Relaxed structures: P-6m2 TaN(10-11) on R-3m NaTmS2(10-14)

8 cells of TaN(10-11) on 3 of NaTmS2(10-14), with [10-1-2] along [20-2-1]; the film is strained by +3.5% and −0.3% in the plane and −0.6% along its normal. The learned potential PET-MAD placed the film on the substrate, for up to three pairs of terminations. DFT then relaxed up to 6 Å on each side of the interface, with the rest of the substrate held and the rest of the film rigid, and the same atoms of each slab alone.

The interface (56 N, 21 Na, 42 S, 56 Ta and 21 Tm atoms), relaxed in r2SCAN+rVV10:
196
Lattice="0 7.9459 0 -11.6881 0 0 0 0 44.8" pbc="T T F"
S -9.737 6.443 6.999
S -5.841 6.443 6.999
S -1.945 6.443 6.999
Na -11.685 4.378 7.13
Na -7.79 4.378 7.13
Na -3.894 4.378 7.13
S -9.739 2.208 7.211
S -5.843 2.208 7.211
S -1.947 2.208 7.211
Tm -7.791 0.276 7.298
Tm -3.895 0.276 7.298
Tm 0.001 0.276 7.298
S -7.792 0.431 9.946
S -3.896 0.431 9.946
S 0 0.431 9.946
Tm -9.741 2.361 9.945
Tm -5.844 2.361 9.945
Tm -1.948 2.361 9.945
Na -9.741 6.289 9.939
Na -5.845 6.289 9.939
Na -1.949 6.289 9.939
S -7.793 4.237 10.037
S -3.897 4.237 10.037
S -0.001 4.237 10.037
S -9.74 2.413 12.713
S -5.844 2.413 12.713
S -1.948 2.413 12.713
Na -7.792 0.305 12.797
Na -3.896 0.305 12.797
Na 0 0.305 12.797
Tm -7.792 4.278 12.797
Tm -3.896 4.278 12.797
Tm 0 4.278 12.797
S -9.74 6.143 12.88
S -5.844 6.143 12.88
S -1.948 6.143 12.88
S -7.792 4.323 15.495
S -3.896 4.323 15.495
S 0 4.323 15.495
Na -9.74 2.215 15.578
Na -5.844 2.215 15.578
Na -1.948 2.215 15.578
Tm -9.74 6.188 15.578
Tm -5.844 6.188 15.578
Tm -1.948 6.188 15.578
S -7.792 0.107 15.661
S -3.896 0.107 15.661
S 0 0.107 15.661
S -9.74 6.233 18.276
S -5.844 6.233 18.276
S -1.948 6.233 18.276
Tm -7.792 0.152 18.359
Tm -3.896 0.152 18.359
Tm 0 0.152 18.359
S -9.74 2.018 18.443
S -5.844 2.018 18.443
S -1.948 2.018 18.443
Na -7.792 4.125 18.359
Na -3.896 4.125 18.359
Na 0 4.125 18.359
S -7.792 0.222 21.043
S -3.885 0.237 21.047
S -0.012 0.237 21.047
Na -1.948 6.018 21.03
Tm -9.755 2.119 21.131
Tm -5.829 2.118 21.133
Na -9.737 6.035 21.149
Na -5.848 6.035 21.149
Tm -1.948 2.134 21.167
S -11.682 3.955 21.316
S -7.791 3.961 21.259
S -3.903 3.954 21.318
Na -7.792 0.178 23.733
S -1.947 5.947 23.704
S -9.868 2.067 23.823
S -5.71 2.065 23.835
Na -3.862 7.873 23.769
Na -0.035 7.881 23.77
Tm -7.795 3.764 23.983
S -1.951 2.11 24.11
Tm -3.858 4.149 24.172
Tm -0.039 4.142 24.17
S -9.524 5.865 24.187
S -6.069 5.867 24.185
Ta -1.958 6.049 26.205
Ta -7.801 6.153 26.212
Ta -9.224 2.03 26.251
Ta -6.383 2.029 26.256
Ta -3.365 2.023 26.316
Ta -0.553 2.023 26.322
Ta -10.761 6.095 26.322
Ta -4.839 6.094 26.322
N -7.802 3.832 26.45
N -10.775 3.821 26.498
N -4.827 3.82 26.498
N -1.959 3.807 26.561
N -9.235 7.825 26.606
N -6.37 7.825 26.606
N -3.431 7.768 26.551
N -0.485 7.77 26.553
Ta -10.716 0.333 28.133
Ta -7.803 0.334 28.145
Ta -4.888 0.333 28.132
Ta -1.959 0.301 28.121
Ta -9.257 4.309 28.059
Ta -6.347 4.309 28.059
Ta -3.416 4.306 28.102
Ta -0.499 4.306 28.102
N -9.259 2.047 28.43
N -6.346 2.047 28.43
N -3.423 2.032 28.442
N -0.493 2.033 28.444
N -10.723 5.995 28.449
N -7.802 5.997 28.397
N -4.881 5.995 28.449
N -1.958 6.013 28.434
Ta -10.719 2.565 30.012
Ta -7.802 2.571 30.008
Ta -4.885 2.565 30.012
Ta -1.958 2.556 30.015
Ta -9.263 6.519 30.014
Ta -6.341 6.519 30.014
Ta -3.416 6.521 30.021
Ta -0.5 6.521 30.021
N -10.722 0.271 30.33
N -7.802 0.27 30.332
N -4.882 0.271 30.33
N -1.958 0.269 30.325
N -9.26 4.25 30.304
N -6.345 4.25 30.304
N -3.419 4.244 30.319
N -0.497 4.244 30.319
Ta -9.263 0.802 31.898
Ta -6.341 0.802 31.898
Ta -3.419 0.802 31.898
Ta -0.497 0.802 31.898
Ta -10.724 4.775 31.898
Ta -7.802 4.775 31.898
Ta -4.88 4.775 31.898
Ta -1.958 4.775 31.898
N -10.724 2.497 32.214
N -7.802 2.497 32.214
N -4.88 2.497 32.214
N -1.958 2.497 32.214
N -9.263 6.47 32.214
N -6.341 6.47 32.214
N -3.419 6.47 32.214
N -0.497 6.47 32.214
Ta -9.263 3.025 33.786
Ta -6.341 3.025 33.786
Ta -3.419 3.025 33.786
Ta -0.497 3.025 33.786
Ta -10.724 6.998 33.786
Ta -7.802 6.998 33.786
Ta -4.88 6.998 33.786
Ta -1.958 6.998 33.786
N -9.263 0.725 34.07
N -6.341 0.725 34.07
N -3.419 0.725 34.07
N -0.497 0.725 34.07
N -10.724 4.698 34.07
N -7.802 4.698 34.07
N -4.88 4.698 34.07
N -1.958 4.698 34.07
Ta -10.723 1.262 35.675
Ta -7.801 1.262 35.675
Ta -4.879 1.262 35.675
Ta -1.957 1.262 35.675
Ta -9.262 5.235 35.675
Ta -6.34 5.235 35.675
Ta -3.418 5.235 35.675
Ta -0.496 5.235 35.675
N -9.263 2.956 35.978
N -6.341 2.956 35.978
N -3.419 2.956 35.978
N -0.497 2.956 35.978
N -10.724 6.929 35.978
N -7.802 6.929 35.978
N -4.88 6.929 35.978
N -1.958 6.929 35.978
Ta -10.72 3.578 37.528
Ta -7.798 3.578 37.528
Ta -4.876 3.578 37.528
Ta -1.954 3.578 37.528
Ta -9.259 7.551 37.528
Ta -6.337 7.551 37.528
Ta -3.415 7.551 37.528
Ta -0.493 7.551 37.528
N -10.725 1.087 37.775
N -7.803 1.087 37.775
N -4.881 1.087 37.775
N -1.959 1.087 37.775
N -9.264 5.06 37.775
N -6.342 5.06 37.775
N -3.42 5.06 37.775
N -0.498 5.06 37.775

The strained slab of P-6m2 TaN(10-11) alone (56 N and 56 Ta atoms), relaxed in r2SCAN+rVV10:
112
Lattice="0 7.9459 0 -11.6881 0 0 0 0 25.6" pbc="T T F"
Ta -9.265 2.127 7.025
Ta -6.344 2.128 7.025
Ta -3.421 2.128 7.025
Ta -0.499 2.127 7.025
Ta -10.726 6.102 7.025
Ta -7.804 6.101 7.025
Ta -4.882 6.1 7.025
Ta -1.961 6.1 7.025
N -10.726 3.858 7.351
N -7.804 3.858 7.351
N -4.882 3.859 7.35
N -1.961 3.859 7.351
N -9.265 7.832 7.351
N -6.344 7.832 7.35
N -3.421 7.831 7.351
N -0.499 7.832 7.35
Ta -10.726 0.375 8.865
Ta -7.804 0.375 8.864
Ta -4.882 0.375 8.864
Ta -1.96 0.375 8.864
Ta -9.265 4.348 8.864
Ta -6.343 4.348 8.864
Ta -3.421 4.348 8.865
Ta -0.499 4.348 8.864
N -9.265 2.08 9.153
N -6.343 2.08 9.153
N -3.421 2.08 9.153
N -0.499 2.08 9.153
N -10.726 6.053 9.153
N -7.804 6.053 9.153
N -4.882 6.053 9.153
N -1.96 6.053 9.153
Ta -10.726 2.593 10.761
Ta -7.804 2.593 10.761
Ta -4.882 2.593 10.761
Ta -1.96 2.593 10.761
Ta -9.265 6.566 10.761
Ta -6.343 6.566 10.761
Ta -3.421 6.566 10.761
Ta -0.499 6.566 10.761
N -10.726 0.314 11.07
N -7.804 0.314 11.07
N -4.882 0.314 11.07
N -1.96 0.314 11.07
N -9.265 4.287 11.07
N -6.343 4.287 11.07
N -3.421 4.287 11.07
N -0.499 4.287 11.07
Ta -9.265 0.843 12.646
Ta -6.343 0.843 12.646
Ta -3.421 0.843 12.646
Ta -0.499 0.843 12.646
Ta -10.726 4.816 12.646
Ta -7.805 4.816 12.646
Ta -4.883 4.816 12.646
Ta -1.961 4.816 12.646
N -10.726 2.538 12.962
N -7.804 2.538 12.962
N -4.882 2.538 12.962
N -1.96 2.538 12.962
N -9.265 6.511 12.962
N -6.343 6.511 12.962
N -3.421 6.511 12.962
N -0.499 6.511 12.962
Ta -9.265 3.066 14.534
Ta -6.343 3.066 14.534
Ta -3.421 3.066 14.534
Ta -0.499 3.066 14.534
Ta -10.726 7.038 14.534
Ta -7.804 7.038 14.534
Ta -4.882 7.038 14.534
Ta -1.96 7.038 14.534
N -9.266 0.765 14.818
N -6.344 0.765 14.818
N -3.422 0.765 14.818
N -0.5 0.765 14.818
N -10.727 4.738 14.818
N -7.805 4.738 14.818
N -4.883 4.738 14.818
N -1.961 4.738 14.818
Ta -10.725 1.302 16.423
Ta -7.803 1.302 16.423
Ta -4.881 1.302 16.423
Ta -1.959 1.302 16.423
Ta -9.264 5.275 16.423
Ta -6.342 5.275 16.423
Ta -3.42 5.275 16.423
Ta -0.498 5.275 16.423
N -9.265 2.997 16.725
N -6.343 2.997 16.725
N -3.421 2.997 16.725
N -0.499 2.997 16.725
N -10.726 6.97 16.725
N -7.804 6.97 16.725
N -4.882 6.97 16.725
N -1.96 6.97 16.725
Ta -10.722 3.618 18.275
Ta -7.8 3.618 18.275
Ta -4.878 3.618 18.275
Ta -1.956 3.618 18.275
Ta -9.261 7.591 18.275
Ta -6.339 7.591 18.275
Ta -3.417 7.591 18.275
Ta -0.495 7.591 18.275
N -10.727 1.128 18.523
N -7.805 1.128 18.523
N -4.883 1.128 18.523
N -1.961 1.128 18.523
N -9.266 5.101 18.523
N -6.344 5.101 18.523
N -3.422 5.101 18.523
N -0.5 5.101 18.523
